Relaxed point defects in PtZn2O4 (P1)

Each is one defect in a periodic cell, named by the atoms that it adds and removes. Nearby atoms may have rearranged, and its site needn't be the most stable one. Unless it was free, the lattice is the bulk crystal's, which may come from another functional.

One O vacancy (O63Pt16Zn32, charge +2), loosely relaxed in r2SCAN:
111
Lattice="-8.4519 -8.4394 -0.085 -0.1358 8.4903 -8.5415 8.5021 -0.135 -8.5407" pbc="T T T"
Pt 0.989 0.964 -16.07
Zn 3.05 3.096 -16.062
Zn 5.183 5.36 -16.128
Zn 7.273 7.235 -16.057
O -1.232 -1.227 -14.017
O 0.993 1.08 -14.043
O 3.016 3.049 -14.001
O 5.3 5.31 -13.964
Zn 3.112 0.972 -13.923
Pt 0.98 3.121 -13.915
Pt 7.328 5.19 -13.893
Pt 5.172 7.356 -13.901
Zn -0.127 -0.1 -12.779
Zn 4.116 4.107 -12.716
O -1.014 -3.246 -11.961
O -3.339 -0.972 -11.953
Zn 3.077 -1.168 -11.891
O 3.259 0.9 -11.854
O 0.904 3.171 -11.907
Zn 1.057 -3.263 -11.825
Pt 5.263 0.958 -11.76
Pt -3.29 1.059 -11.826
Zn 0.978 5.249 -11.769
Zn 2.989 7.356 -11.847
O 1.054 -1.17 -11.679
O -1.253 1.109 -11.662
O 5.332 2.96 -11.681
Zn -1.142 3.25 -11.698
Zn 7.38 3.192 -11.617
O 3.02 5.314 -11.648
Zn -2.216 -2.174 -10.861
Zn 2.225 2.205 -10.851
O -3.184 1.118 -9.769
Zn -3.295 3.298 -9.842
O -1.082 -5.496 -9.707
Pt 3.2 -3.278 -9.664
O -3.339 -3.215 -9.67
O 1.153 -3.158 -9.688
O 3.042 -1.25 -9.698
O -5.501 -1.147 -9.741
Pt 1.018 -1.142 -9.669
O -1.014 -1 -9.664
Pt -1.174 1.04 -9.651
O 5.394 0.978 -9.746
Pt 7.411 0.938 -9.604
O -1.287 3.053 -9.599
O 3.174 3.248 -9.556
Zn 5.27 3.156 -9.562
Pt 3.104 5.25 -9.621
O 1.042 5.373 -9.636
Pt 0.933 7.389 -9.615
O 0.891 0.911 -9.537
Zn -0.052 -4.351 -8.52
Zn -4.379 -0.065 -8.51
Zn 4.155 -0.082 -8.499
Zn -0.107 4.179 -8.465
O -0.9 -7.574 -7.66
O -5.277 -3.267 -7.694
O -7.565 -0.927 -7.655
O -3.208 -5.308 -7.622
O 3.334 -3.395 -7.637
Zn -3.201 -3.28 -7.59
Zn -1.168 -1.212 -7.596
O 0.977 -1.031 -7.623
O -1.029 0.93 -7.621
Pt 1.019 1 -7.484
O -5.481 1.193 -7.472
Zn 3.264 3.114 -7.453
O 1.127 -5.507 -7.411
O -1.118 -3.188 -7.404
O -3.177 -1.129 -7.406
O 5.375 -1.127 -7.376
O 3.006 1.058 -7.422
O 1.056 3.016 -7.357
O -1.314 5.299 -7.382
Zn -6.314 -2.115 -6.574
Zn -2.068 -6.331 -6.54
Zn 2.223 -2.2 -6.525
Zn -1.859 1.871 -6.183
O -5.443 -5.352 -5.463
O 1.006 1.12 -5.455
O 0.989 -3.343 -5.361
O -7.58 -3.245 -5.403
Pt -1.051 -3.214 -5.381
O -3.082 -3.077 -5.426
O -1.184 -1.175 -5.425
Pt -3.235 -1.071 -5.397
O 3.296 -1.063 -5.352
O -5.247 -0.976 -5.389
Zn 3.176 1.029 -5.354
O -3.161 -7.554 -5.305
O -0.906 -5.237 -5.324
O -3.271 0.974 -5.264
Pt 1.018 3.165 -5.325
O -1.029 3.303 -5.264
Zn -4.314 -4.262 -4.283
Zn -0.07 -0.089 -4.169
O -5.155 -7.494 -3.361
O -7.506 -5.21 -3.397
O -0.966 -3.234 -3.354
O -3.29 -0.942 -3.358
O -3.074 -5.425 -3.281
O -5.39 -3.079 -3.136
O 1.105 -1.151 -3.079
O -1.202 1.138 -3.093
Zn -6.199 -6.204 -2.354
Zn -2.131 -2.114 -2.279
O -3.283 -3.196 -1.062
O -0.97 -0.976 -1.053
O -7.484 -7.479 -1.041
O -5.162 -5.157 -1.024

One Zn vacancy (O64Pt16Zn31, charge -1, atomic moments summing to 0.9 μB), loosely relaxed in r2SCAN:
111
Lattice="-8.4519 -8.4394 -0.085 -0.1358 8.4903 -8.5415 8.5021 -0.135 -8.5407" pbc="T T T"
Pt 0.977 0.961 -16.067
Zn 7.239 7.228 -16.098
Zn 5.215 5.115 -16.047
Zn 3.229 3.083 -15.948
O -1.2 -1.184 -14.032
O 0.959 1.081 -14.048
O 5.388 5.384 -13.998
Zn 3.137 0.976 -13.927
O 2.904 3.014 -13.88
Pt 0.932 3.123 -13.933
Pt 7.37 5.218 -13.906
Pt 5.199 7.359 -13.929
Zn -0.11 -0.075 -12.767
O -1.016 -3.246 -11.965
O -3.331 -0.964 -11.976
O 0.942 3.236 -11.964
Zn 3.071 -1.1 -11.856
O 3.326 0.954 -11.882
Zn 3.019 7.313 -11.863
Zn 1.065 -3.271 -11.819
Pt 5.299 0.932 -11.771
Pt -3.291 1.071 -11.811
Zn 3.141 3.109 -11.777
Zn 0.944 5.265 -11.772
O 1.044 -1.174 -11.663
O -1.25 1.106 -11.656
Zn -1.122 3.239 -11.679
Zn 7.315 3.186 -11.681
O 5.28 2.903 -11.631
O 2.981 5.26 -11.579
Zn -2.23 -2.184 -10.893
O -3.182 1.078 -9.78
O -1.081 -5.484 -9.722
Pt 3.192 -3.282 -9.659
O -3.336 -3.181 -9.654
O 1.139 -3.177 -9.7
O 3.025 -1.242 -9.694
O -5.499 -1.108 -9.739
O 5.407 0.936 -9.741
O -1.172 3.034 -9.654
O 3.203 3.311 -9.668
Pt 1 -1.149 -9.648
O -1.04 -1.029 -9.642
Pt 7.417 0.945 -9.613
Pt -1.154 1.022 -9.629
Zn 5.272 3.143 -9.583
Zn -3.276 3.244 -9.594
Pt 3.114 5.276 -9.61
O 1.059 5.391 -9.625
Pt 0.939 7.402 -9.624
O 0.86 0.865 -9.481
Zn -0.015 -4.363 -8.518
Zn 4.16 -0.122 -8.492
Zn -4.371 -0.012 -8.512
Zn -0.088 4.156 -8.472
O -0.925 -7.569 -7.665
O -3.233 -5.311 -7.66
O -5.27 -3.268 -7.69
O -7.564 -0.929 -7.669
O 3.261 -3.373 -7.647
Zn -3.198 -3.287 -7.577
Zn -1.189 -1.183 -7.57
O 0.952 -1.047 -7.598
O -1.037 0.943 -7.596
O -3.303 3.223 -7.578
Pt 1.005 0.98 -7.468
O -5.522 1.153 -7.452
Zn 3.23 3.082 -7.53
O 1.153 -5.524 -7.426
O -1.128 -3.191 -7.411
O 5.372 -1.19 -7.395
O -3.203 -1.14 -7.416
O 3.008 1.039 -7.426
O 1.087 3.001 -7.362
O -1.165 5.366 -7.391
Zn -6.319 -2.113 -6.568
Zn -2.102 -6.337 -6.549
Zn 2.237 -2.218 -6.515
Zn -2.178 2.21 -6.466
O -5.421 -5.348 -5.467
O -7.525 -3.251 -5.392
O 0.96 -3.337 -5.377
Pt -1.073 -3.216 -5.384
O -3.105 -3.092 -5.427
O -1.189 -1.178 -5.423
Pt -3.241 -1.068 -5.402
O 3.316 -1.072 -5.351
O -5.255 -0.986 -5.376
Zn 3.186 1.03 -5.355
O 1.048 1.119 -5.43
O -3.178 -7.512 -5.304
O -0.983 -5.228 -5.334
O -3.228 0.963 -5.267
Pt 1.026 3.163 -5.327
O -1.013 3.322 -5.285
Zn -4.304 -4.287 -4.22
Zn -0.063 -0.06 -4.204
O -5.16 -7.501 -3.357
O -7.522 -5.207 -3.409
O -0.984 -3.23 -3.358
O -3.277 -0.971 -3.381
O -3.082 -5.42 -3.161
O -5.384 -3.057 -3.139
O 1.117 -1.148 -3.1
O -1.152 1.137 -3.085
Zn -6.195 -6.18 -2.36
Zn -2.174 -2.15 -2.26
O -3.297 -3.172 -1.053
O -0.963 -0.969 -1.082
O -7.479 -7.472 -1.045
O -5.236 -5.149 -1.048

One Pt vacancy (O64Pt15Zn32, charge -4), loosely relaxed in r2SCAN:
111
Lattice="-8.4519 -8.4394 -0.085 -0.1358 8.4903 -8.5415 8.5021 -0.135 -8.5407" pbc="T T T"
Zn 3.084 2.942 -16.109
Zn 5.226 5.176 -16.105
Zn 7.45 7.409 -15.946
Zn 2.955 0.893 -14.126
O -1.226 -1.215 -13.936
O 2.974 3.05 -13.925
Pt 0.975 3.11 -13.902
Pt 7.347 5.192 -13.881
O 5.319 5.327 -13.894
Pt 5.181 7.348 -13.899
O 1.028 1.133 -13.788
Zn -0.069 -0.015 -12.782
Zn 4.1 4.083 -12.751
O -1.029 -3.281 -11.936
Zn 3.049 -1.149 -11.91
O -3.343 -0.962 -11.942
O 3.26 0.875 -11.864
Zn 2.967 7.37 -11.862
Zn 1.052 -3.291 -11.811
Pt 5.255 0.957 -11.773
Pt -3.29 1.07 -11.813
O 0.866 3.202 -11.843
Zn 0.965 5.261 -11.775
O 1.03 -1.204 -11.656
O -1.264 1.11 -11.651
O 5.323 2.963 -11.68
Zn -1.168 3.276 -11.675
O 3.027 5.322 -11.662
Zn 7.372 3.146 -11.643
Zn -2.211 -2.172 -10.87
Zn 2.222 2.2 -10.925
O -5.48 -1.17 -9.766
O -3.157 1.074 -9.788
O -1.072 -5.471 -9.7
Pt 3.19 -3.273 -9.683
O -3.331 -3.232 -9.693
O 1.134 -3.151 -9.69
O 3.039 -1.227 -9.685
Pt 1.017 -1.141 -9.653
O -1.026 -1.01 -9.651
O 5.371 0.986 -9.726
Pt 7.436 0.948 -9.596
Pt -1.151 1.047 -9.638
O -1.189 3.056 -9.633
Zn -3.31 3.24 -9.572
O 3.179 3.224 -9.581
Pt 3.101 5.236 -9.637
O 1.055 5.36 -9.646
Pt 0.94 7.418 -9.613
O 0.911 0.919 -9.527
Zn 5.286 3.127 -9.548
Zn -4.377 -0.089 -8.507
Zn 4.236 -0.134 -8.456
Zn 0.02 -4.458 -8.414
Zn -0.115 4.234 -8.442
O -1.051 -7.58 -7.706
O -5.257 -3.297 -7.71
O 3.307 -3.328 -7.685
O -7.555 -1.059 -7.712
O -3.22 -5.285 -7.606
Zn -3.184 -3.285 -7.593
Zn -1.164 -1.18 -7.563
O 0.963 -1.018 -7.606
O -1.03 0.962 -7.602
O -3.325 3.325 -7.581
Pt 1.016 1.007 -7.478
O -5.187 1.158 -7.456
Zn 3.264 3.102 -7.457
O -1.115 -3.181 -7.412
O -3.159 -1.204 -7.411
O 5.404 -1.235 -7.355
O 3.022 1.043 -7.426
O 1.072 3.023 -7.367
O -1.217 5.406 -7.354
O 1.241 -5.365 -7.333
Zn -6.337 -2.067 -6.682
Zn -1.991 -6.351 -6.619
Zn 2.214 -2.263 -6.547
Zn -2.302 2.186 -6.508
O -5.439 -5.349 -5.454
O 1.041 1.119 -5.456
O -7.57 -3.256 -5.399
O 0.969 -3.297 -5.358
Pt -1.06 -3.205 -5.385
O -3.098 -3.099 -5.405
O -1.189 -1.162 -5.419
O -5.253 -1.054 -5.387
Pt -3.245 -1.071 -5.402
O 3.297 -1.078 -5.37
Zn 3.19 1.028 -5.353
O -3.168 -7.54 -5.314
O -0.942 -5.224 -5.319
O -3.278 0.96 -5.252
Pt 1.001 3.163 -5.333
O -1.042 3.294 -5.317
Zn -4.308 -4.293 -4.216
Zn -0.079 -0.046 -4.179
O -5.163 -7.489 -3.366
O -7.526 -5.211 -3.417
O -0.987 -3.207 -3.357
O -3.299 -0.935 -3.366
O -3.083 -5.421 -3.172
O -5.404 -3.061 -3.172
O 1.1 -1.14 -3.136
O -1.203 1.155 -3.129
Zn -6.331 -6.313 -2.258
Zn -2.136 -2.083 -2.249
O -7.52 -7.508 -1.224
O -5.248 -5.137 -1.136
O -3.299 -3.164 -1.131
O -0.958 -0.959 -1.073

One Pt vacancy (O64Pt15Zn32, charge -3, atomic moments summing to 0.9 μB), loosely relaxed in r2SCAN:
111
Lattice="-8.4519 -8.4394 -0.085 -0.1358 8.4903 -8.5415 8.5021 -0.135 -8.5407" pbc="T T T"
Zn 3.123 2.975 -16.091
Zn 5.236 5.178 -16.111
Zn 7.444 7.395 -15.954
Zn 2.962 0.885 -14.104
O -1.228 -1.218 -13.944
O 2.974 3.049 -13.932
Pt 0.978 3.101 -13.913
Pt 7.34 5.188 -13.884
O 5.313 5.322 -13.904
Pt 5.179 7.344 -13.904
O 1.027 1.136 -13.788
Zn -0.076 -0.024 -12.779
Zn 4.098 4.088 -12.741
O -3.34 -0.963 -11.95
O -1.031 -3.28 -11.941
Zn 3.052 -1.149 -11.905
O 3.262 0.877 -11.865
O 0.879 3.205 -11.883
Zn 2.969 7.374 -11.856
Zn 1.05 -3.289 -11.812
Pt 5.26 0.96 -11.769
Pt -3.29 1.068 -11.819
Zn 0.961 5.275 -11.773
O 1.032 -1.203 -11.656
O -1.261 1.114 -11.653
O 5.321 2.964 -11.679
Zn -1.167 3.274 -11.682
O 3.021 5.326 -11.661
Zn 7.372 3.146 -11.644
Zn -2.211 -2.172 -10.869
Zn 2.227 2.206 -10.927
O -5.481 -1.158 -9.756
O -3.157 1.081 -9.79
O -1.064 -5.474 -9.697
Pt 3.192 -3.281 -9.674
O -3.331 -3.229 -9.69
O 1.136 -3.158 -9.684
O 3.039 -1.236 -9.677
Pt 1.015 -1.145 -9.652
O 5.372 0.988 -9.725
O -1.026 -1.008 -9.65
Pt 7.434 0.947 -9.588
Pt -1.15 1.046 -9.641
O -1.186 3.057 -9.639
Zn 5.284 3.13 -9.551
Zn -3.302 3.243 -9.602
O 3.172 3.233 -9.584
Pt 3.103 5.245 -9.637
O 1.055 5.364 -9.645
Pt 0.938 7.425 -9.608
O 0.909 0.914 -9.529
Zn -4.376 -0.071 -8.507
Zn 4.232 -0.126 -8.464
Zn 0.014 -4.445 -8.428
Zn -0.105 4.229 -8.448
O -1.031 -7.578 -7.701
O 3.283 -3.373 -7.67
O -5.259 -3.294 -7.709
O -7.554 -1.052 -7.707
O -3.22 -5.284 -7.61
Zn -3.186 -3.28 -7.593
Zn -1.168 -1.178 -7.563
O 0.965 -1.022 -7.606
O -1.031 0.964 -7.605
O -3.336 3.313 -7.585
Pt 1.016 1.003 -7.478
O -5.21 1.187 -7.451
Zn 3.263 3.104 -7.457
O -1.109 -3.182 -7.411
O -3.166 -1.191 -7.41
O 5.397 -1.249 -7.362
O 3.022 1.043 -7.426
O 1.071 3.02 -7.366
O -1.225 5.398 -7.359
O 1.234 -5.393 -7.326
Zn -6.346 -2.081 -6.672
Zn -2.012 -6.362 -6.616
Zn 2.212 -2.243 -6.536
Zn -2.287 2.18 -6.501
O -5.443 -5.346 -5.454
O 1.041 1.121 -5.457
O -7.575 -3.254 -5.397
O 0.973 -3.314 -5.368
Pt -1.06 -3.212 -5.383
O -3.095 -3.097 -5.407
O -1.186 -1.169 -5.418
Pt -3.239 -1.072 -5.399
O 3.298 -1.079 -5.368
O -5.252 -1.048 -5.389
Zn 3.189 1.032 -5.352
O -3.168 -7.546 -5.314
O -0.935 -5.233 -5.333
O -3.281 0.962 -5.252
Pt 0.998 3.165 -5.332
O -1.045 3.293 -5.316
Zn -4.311 -4.291 -4.221
Zn -0.078 -0.044 -4.18
O -5.158 -7.489 -3.367
O -7.525 -5.208 -3.416
O -0.984 -3.211 -3.357
O -3.299 -0.934 -3.364
O -3.082 -5.421 -3.181
O -5.398 -3.061 -3.153
O 1.101 -1.134 -3.13
O -1.201 1.153 -3.118
Zn -6.329 -6.312 -2.267
Zn -2.135 -2.084 -2.251
O -7.521 -7.502 -1.219
O -5.25 -5.144 -1.121
O -3.299 -3.167 -1.12
O -0.959 -0.96 -1.069

One interstitial O atom (O65Pt16Zn32, charge -2), loosely relaxed in r2SCAN:
113
Lattice="-8.4519 -8.4394 -0.085 -0.1358 8.4903 -8.5415 8.5021 -0.135 -8.5407" pbc="T T T"
Pt 0.999 0.938 -16.026
Zn 3.194 3.096 -15.984
Zn 5.201 5.153 -16.047
Zn 7.295 7.211 -16.035
O -1.087 -1.241 -14.005
O 1.038 0.99 -14.013
Zn 3.153 0.973 -13.918
Pt 0.944 3.047 -13.869
O 2.969 3.029 -13.914
Pt 7.4 5.185 -13.869
O 5.373 5.326 -13.911
Pt 5.297 7.366 -13.893
Zn -0.078 -0.111 -12.776
Zn 4.134 4.12 -12.732
O -3.311 -0.973 -11.957
Zn 2.842 7.354 -12.01
O -0.999 -3.281 -11.929
Zn 3.085 -1.183 -11.887
O 0.867 3.163 -11.866
Zn 1.078 -3.286 -11.807
O 3.283 0.898 -11.832
Pt 5.291 0.94 -11.776
Pt -3.295 1.045 -11.806
Zn 0.945 5.325 -11.844
O 1.081 -1.21 -11.718
O -1.255 1.075 -11.671
O 5.36 2.95 -11.697
Zn 7.413 3.131 -11.668
Zn -1.183 3.253 -11.66
O 3.013 5.321 -11.668
Zn -2.198 -2.165 -10.873
Zn 2.215 2.206 -10.861
O -3.178 1.058 -9.767
O -1.038 -5.512 -9.722
O -3.327 -3.225 -9.696
O 1.131 -3.151 -9.681
O -5.498 -1.162 -9.716
O 3.042 -1.233 -9.703
Pt 1.009 -1.124 -9.701
O -1.024 -1.015 -9.658
O 5.413 0.954 -9.746
Pt 3.184 -3.271 -9.633
O 0.897 0.928 -9.59
Pt 7.43 0.913 -9.604
Pt -1.159 1.028 -9.649
O -1.197 3.04 -9.637
Zn 5.302 3.142 -9.591
Zn -3.294 3.245 -9.572
O 3.205 3.241 -9.584
Pt 3.109 5.248 -9.639
O 1.058 5.344 -9.63
Pt 0.942 7.353 -9.511
Zn 0.001 -4.381 -8.485
Zn 4.188 -0.163 -8.453
Zn -4.379 -0.067 -8.501
Zn -0.097 4.172 -8.463
O -0.906 -7.579 -7.654
O -3.178 -5.308 -7.657
O -5.261 -3.267 -7.707
O 0.939 -0.97 -7.727
Zn -3.182 -3.268 -7.616
O 3.229 -3.308 -7.607
O -1.019 0.985 -7.62
Zn -1.116 -1.175 -7.514
O -7.562 -0.935 -7.533
Pt 1.024 1.04 -7.519
O 3.03 1.056 -7.465
Zn 3.299 3.104 -7.455
O -3.326 3.253 -7.546
O 1.168 -5.537 -7.37
O -1.117 -3.207 -7.411
O 5.429 -1.21 -7.374
O -3.17 -1.143 -7.417
O -5.502 1.138 -7.449
O 1.121 3.062 -7.381
O -1.187 5.337 -7.354
Zn -6.304 -2.12 -6.553
Zn -2.082 -6.354 -6.544
Zn 2.168 -2.133 -6.485
Zn -2.165 2.21 -6.484
O -5.388 -5.364 -5.469
O 1.046 1.248 -5.516
Pt -1.098 -3.265 -5.38
O -7.529 -3.19 -5.365
O -3.143 -3.108 -5.442
O -1.3 -1.243 -5.432
Pt -3.274 -1.087 -5.407
O 3.523 -1.053 -5.387
O -5.295 -0.967 -5.367
Zn 3.127 0.95 -5.373
Pt 1.058 3.204 -5.352
O -3.134 -7.536 -5.299
O -0.957 -5.301 -5.293
O 0.914 -3.5 -5.339
O -3.246 0.964 -5.271
O -0.989 3.294 -5.288
O 1.207 -1.142 -5.227
Zn -0.03 -0.138 -4.255
Zn -4.293 -4.307 -4.225
O -5.167 -7.513 -3.357
O -7.484 -5.223 -3.417
O -1.022 -3.244 -3.353
O -3.296 -0.953 -3.363
O -3.107 -5.439 -3.137
O -5.371 -3.099 -3.119
O -1.164 1.079 -3.105
O 1.066 -1.154 -2.886
Zn -6.185 -6.205 -2.346
Zn -2.161 -2.126 -2.244
O -7.474 -7.508 -0.997
O -5.261 -5.145 -1.02
O -3.305 -3.168 -1.046
O -0.97 -0.998 -1.019

One interstitial O atom (O65Pt16Zn32, charge -1, atomic moments summing to 0.8 μB), loosely relaxed in r2SCAN:
113
Lattice="-8.4519 -8.4394 -0.085 -0.1358 8.4903 -8.5415 8.5021 -0.135 -8.5407" pbc="T T T"
Zn 5.219 5.139 -16.061
Pt 0.991 0.949 -16.035
Zn 3.206 3.076 -15.994
Zn 7.284 7.212 -16.044
O -1.125 -1.243 -14.002
O 1.021 1.04 -14.014
Zn 3.153 0.98 -13.917
O 2.966 3.039 -13.919
Pt 0.949 3.071 -13.871
Pt 7.388 5.178 -13.873
O 5.36 5.326 -13.914
Pt 5.277 7.359 -13.893
Zn -0.094 -0.102 -12.78
Zn 4.133 4.117 -12.727
O -3.313 -0.969 -11.955
O -1 -3.277 -11.935
Zn 3.081 -1.181 -11.894
O 0.865 3.153 -11.868
Zn 2.912 7.351 -11.933
Zn 1.072 -3.291 -11.811
O 3.275 0.895 -11.838
Pt 5.28 0.947 -11.769
Pt -3.286 1.049 -11.802
Zn 0.943 5.268 -11.768
O 1.07 -1.206 -11.723
O -1.254 1.082 -11.666
O 5.353 2.953 -11.69
Zn 7.402 3.145 -11.659
Zn -1.191 3.254 -11.661
O 3.006 5.317 -11.664
Zn -2.197 -2.166 -10.873
Zn 2.217 2.198 -10.854
O -3.171 1.056 -9.766
O -1.044 -5.506 -9.715
Pt 3.189 -3.28 -9.65
O -3.329 -3.218 -9.693
O 1.134 -3.148 -9.69
O -5.503 -1.162 -9.711
O 3.043 -1.24 -9.712
Pt 1.013 -1.127 -9.713
O -1.019 -1.014 -9.662
O 5.411 0.961 -9.741
O 0.906 0.925 -9.582
Pt 7.432 0.921 -9.596
Pt -1.15 1.029 -9.646
O -1.191 3.038 -9.639
Zn 5.299 3.15 -9.584
Zn -3.288 3.24 -9.573
O 3.2 3.24 -9.579
Pt 3.112 5.243 -9.631
O 1.058 5.356 -9.612
Pt 0.933 7.371 -9.524
Zn -0.003 -4.371 -8.488
Zn 4.194 -0.165 -8.469
Zn -4.378 -0.063 -8.497
Zn -0.1 4.163 -8.455
O -0.91 -7.579 -7.651
O -3.182 -5.304 -7.651
O -5.263 -3.272 -7.702
O 0.954 -0.99 -7.737
Zn -3.187 -3.269 -7.613
O 3.257 -3.341 -7.633
O -7.564 -0.931 -7.557
O -1.01 0.975 -7.618
Zn -1.132 -1.171 -7.536
Pt 1.033 1.025 -7.519
O 3.038 1.045 -7.459
Zn 3.294 3.102 -7.462
O -3.315 3.241 -7.548
O 1.171 -5.522 -7.37
O -1.117 -3.196 -7.404
O 5.416 -1.215 -7.371
O -3.174 -1.143 -7.412
O -5.509 1.136 -7.444
O 1.117 3.04 -7.374
O -1.187 5.338 -7.357
Zn -2.072 -6.346 -6.551
Zn -6.31 -2.126 -6.56
Zn 2.216 -2.174 -6.549
Zn -2.161 2.199 -6.482
O -5.39 -5.357 -5.468
O 1.067 1.193 -5.506
Pt -1.102 -3.253 -5.375
O -7.536 -3.239 -5.379
O -3.137 -3.101 -5.438
O -1.296 -1.225 -5.422
Pt -3.275 -1.08 -5.404
O 3.475 -1.053 -5.37
O -5.289 -0.968 -5.377
Zn 3.207 1.007 -5.376
O -3.114 -7.54 -5.297
O -0.952 -5.282 -5.295
O 0.917 -3.451 -5.327
O 1.162 -1.16 -5.272
O -3.249 0.964 -5.265
Pt 1.056 3.177 -5.344
O -0.987 3.283 -5.284
Zn -4.287 -4.298 -4.221
Zn -0.079 -0.102 -4.199
O -5.158 -7.513 -3.361
O -7.491 -5.233 -3.418
O -3.298 -0.947 -3.364
O -1.009 -3.234 -3.349
O -3.103 -5.436 -3.141
O -5.38 -3.094 -3.134
O -1.183 1.104 -3.088
O 1.078 -1.153 -2.917
Zn -6.181 -6.207 -2.347
Zn -2.169 -2.124 -2.244
O -3.303 -3.175 -1.059
O -7.473 -7.501 -1.002
O -5.254 -5.15 -1.03
O -0.973 -0.991 -1.027

One interstitial Zn atom (O64Pt16Zn33, charge +2), loosely relaxed in r2SCAN:
113
Lattice="-8.4519 -8.4394 -0.085 -0.1358 8.4903 -8.5415 8.5021 -0.135 -8.5407" pbc="T T T"
Pt 0.985 0.982 -16.097
Zn 3.238 3.081 -16.053
Zn 5.245 5.134 -16.108
Zn 7.259 7.232 -16.114
O 1.005 1.093 -14.078
O -1.2 -1.211 -14.038
Zn 3.162 1.003 -13.989
Pt 0.971 3.133 -13.96
O 2.978 3.058 -13.975
O 5.363 5.331 -13.958
Pt 7.396 5.199 -13.927
Pt 5.204 7.349 -13.935
Zn -0.098 -0.082 -12.821
Zn 4.137 4.132 -12.791
O -0.982 -3.26 -11.991
O -3.324 -0.965 -11.995
O 0.887 3.206 -11.959
Zn 3.075 -1.131 -11.92
O 3.278 0.899 -11.914
Zn 2.998 7.386 -11.881
Zn 1.041 -3.246 -11.82
Pt -3.246 1.044 -11.815
Pt 5.28 0.98 -11.816
O 5.373 2.979 -11.778
Zn 0.972 5.284 -11.819
O 1.058 -1.146 -11.681
O -1.216 1.088 -11.679
Zn 7.409 3.172 -11.702
Zn -1.119 3.272 -11.691
O 3.022 5.342 -11.697
Zn -2.112 -2.088 -10.971
Zn 2.183 2.177 -10.997
O -3.318 -3.206 -9.875
O -5.486 -1.14 -9.759
O 5.388 1.014 -9.771
O -3.124 1.058 -9.789
O 3.231 3.27 -9.789
O -1.08 -5.463 -9.723
Pt 3.192 -3.247 -9.651
O 1.142 -3.13 -9.689
O 3.05 -1.216 -9.709
Pt 1.034 -1.12 -9.67
Pt -1.111 1.042 -9.657
O -1.116 3.049 -9.664
Zn 5.335 3.188 -9.707
Pt 3.118 5.278 -9.705
O 1.079 5.392 -9.676
Pt 0.939 7.405 -9.655
O -1.003 -1.006 -9.646
Pt 7.403 0.962 -9.64
Zn -3.209 3.242 -9.557
O 0.946 0.935 -9.542
Zn 0.025 -4.351 -8.531
Zn 4.23 -0.184 -8.514
Zn -4.356 -0.008 -8.545
Zn -0.068 4.182 -8.474
Zn -2.933 -2.998 -8.018
Zn 3.182 2.851 -7.929
O -0.921 -7.554 -7.699
O 3.298 -3.358 -7.653
O -5.246 -3.213 -7.719
O -7.583 -0.905 -7.701
O -3.269 -5.228 -7.631
O 0.997 -1.007 -7.623
O -0.968 1.001 -7.624
O -3.287 3.241 -7.575
Zn -1.08 -1.087 -7.515
Pt 1.058 1.007 -7.478
O -5.517 1.156 -7.506
O 1.194 -5.501 -7.442
O -1.071 -3.147 -7.432
O 5.404 -1.228 -7.398
O -3.132 -1.089 -7.44
O 3.069 0.986 -7.414
O 1.184 3.035 -7.386
O -1.165 5.364 -7.405
Zn -2.056 -6.348 -6.585
Zn -6.355 -2.026 -6.623
Zn 2.257 -2.196 -6.549
Zn -2.139 2.216 -6.504
Zn -4.256 -4.156 -6.288
O 1.094 1.141 -5.457
O -0.936 -5.221 -5.374
O 0.982 -3.329 -5.403
O -7.515 -3.227 -5.426
Pt -1.041 -3.198 -5.393
O -1.166 -1.158 -5.417
O 3.326 -1.067 -5.368
O -5.23 -0.968 -5.423
Pt -3.218 -1.035 -5.414
O -3.139 -7.535 -5.324
O -5.358 -5.34 -5.276
O -3.067 -3.046 -5.281
O -3.234 0.991 -5.307
Zn 3.218 1.007 -5.342
Pt 1.073 3.184 -5.339
O -0.941 3.309 -5.35
Zn -0.054 -0.028 -4.209
Zn -4.42 -4.448 -3.696
O -7.494 -5.207 -3.426
O -0.957 -3.211 -3.383
O -3.29 -0.912 -3.394
O -5.124 -7.482 -3.347
O -2.987 -5.469 -3.116
O -5.441 -3.009 -3.123
O 1.119 -1.118 -3.121
O -1.191 1.163 -3.121
Zn -6.247 -6.247 -2.313
Zn -2.162 -2.118 -2.306
O -7.494 -7.469 -1.074
O -5.206 -5.123 -1.122
O -3.295 -3.168 -1.116
O -0.959 -0.948 -1.113
